Relaxed surfaces of RhScGa2O6 (P-1)

Miller indices refer to the conventional cell with roughly a = 6.5 Å, b = 6.3 Å, c = 5.9 Å, alpha = 90.0°, beta = 102.6°, gamma = 76.0°. A slab's termination, or an adsorbate's site, needn't be the most stable one. Unless it was free, the lattice is the bulk crystal's, which may come from another functional.

A (10-1) slab (12 Ga, 36 O, 6 Rh and 6 Sc atoms), relaxed in r2SCAN:
60
Lattice="6.2107 0 0 1.4953 7.6687 0 0 0 28.1269" pbc="T T F"
O 1.543 2.54 7.501
O 4.645 2.553 7.64
Ga 3.055 3.331 8.125
Ga 6.237 3.326 8.1
O 3.156 0.069 8.204
O 7.596 7.645 8.211
O 6.267 5.097 8.335
O 3.049 5.113 8.39
Sc 1.518 0.91 8.913
Rh 4.665 1.066 9.078
Sc 4.703 6.031 9.209
Rh 1.526 6.041 9.395
O 6.245 2.24 9.825
O 3.079 2.264 9.837
O 3.078 7.051 10.394
O 6.21 7.094 10.386
O 1.549 4.426 10.697
O 4.695 4.477 10.68
Ga 3.143 3.625 11.114
Ga 6.203 3.556 11.132
Ga 3.073 7.094 12.237
Ga 6.222 7.123 12.239
O 1.533 6.269 12.808
O 4.655 6.323 12.848
O 1.564 1.14 12.924
O 4.748 1.162 12.912
O 6.214 3.599 13.004
O 3.132 3.661 12.976
Sc 3.158 1.804 14.031
Rh 4.681 4.608 14.032
Rh 6.261 1.877 14.095
Sc 1.573 4.681 14.096
O 4.728 2.886 15.123
O 1.6 2.824 15.151
O 3.168 5.345 15.203
O 6.194 5.323 15.215
O 0.076 0.162 15.279
O 3.198 0.216 15.319
Ga 6.215 7.031 15.888
Ga 3.154 7.06 15.89
Ga 1.589 2.86 17.013
Ga 4.739 2.929 16.995
O 6.247 2.008 17.447
O 3.183 2.059 17.43
O 3.149 7.103 17.733
O 6.228 7.06 17.741
O 1.652 4.221 18.29
O 4.697 4.245 18.302
Rh 3.206 0.444 18.732
Sc 6.239 0.454 18.918
Rh 6.278 5.419 19.049
Sc 3.213 5.575 19.214
O 1.683 1.372 19.737
O 4.675 1.388 19.792
O 1.576 6.416 19.923
O 4.842 6.509 19.916
Ga 1.677 3.154 20.002
Ga 4.705 3.159 20.027
O 6.297 3.932 20.487
O 3.188 3.946 20.626

A (100) slab (8 Ga, 24 O, 4 Rh and 4 Sc atoms), relaxed in r2SCAN:
40
Lattice="5.9468 0 0 0.0042 6.2107 0 0 0 25.3821" pbc="T T F"
O 3.11 3.116 7.579
O 5.817 3.114 7.607
O 3.106 6.2 7.564
O 5.824 6.199 7.587
Sc 4.459 1.545 7.753
Rh 4.464 4.66 7.767
Ga 1.498 3.125 8.476
Ga 1.497 6.192 8.47
O 1.486 1.551 9.499
O 1.524 4.661 9.501
O 4.416 1.532 9.753
O 4.461 4.664 9.753
Ga 4.499 3.068 10.729
Ga 4.513 0.027 10.776
Sc 1.43 4.641 11.528
O 0.162 0.021 11.64
Rh 1.513 1.542 11.557
O 0.138 3.055 11.641
O 2.922 3.096 11.703
O 2.932 6.209 11.762
O 1.636 1.493 13.62
O 4.402 1.471 13.742
O 1.647 4.607 13.679
O 4.43 4.648 13.741
Rh 3.056 6.161 13.825
Sc 3.138 3.062 13.854
Ga 0.051 1.465 14.606
Ga 0.069 4.635 14.654
O 0.107 3.038 15.629
O 0.152 6.171 15.629
O 3.044 3.042 15.881
O 3.082 6.152 15.883
Ga 3.071 1.511 16.912
Ga 3.071 4.577 16.906
Rh 0.104 3.042 17.615
Sc 0.109 6.158 17.629
O 1.463 1.503 17.818
O 4.691 1.504 17.795
O 1.458 4.587 17.803
O 4.698 4.589 17.776
